Relaxed surfaces of AsTa4S (P4mm)

Miller indices refer to the conventional cell with roughly a = 3.4 Å, c = 8.8 Å. A slab's termination, or an adsorbate's site, needn't be the most stable one. Unless it was free, the lattice is the bulk crystal's, which may come from another functional.

A (001) slab (2 As, 2 S and 8 Ta atoms), relaxed in r2SCAN with the first 5 atoms held:
12
Lattice="3.3487 0 0 0 3.3487 0 0 0 31.3099" pbc="T T F"
Ta 1.674 1.674 11.845
Ta 0 0 13.585
S 1.674 1.674 14.48
As 0 0 16.83
Ta 1.674 1.674 17.98
As 0 0 7.469
Ta 1.674 1.674 8.61
Ta 0 0 10.293
Ta 0 0 19.672
Ta 1.674 1.674 21.22
Ta 0 0 22.882
S 1.674 1.674 23.898
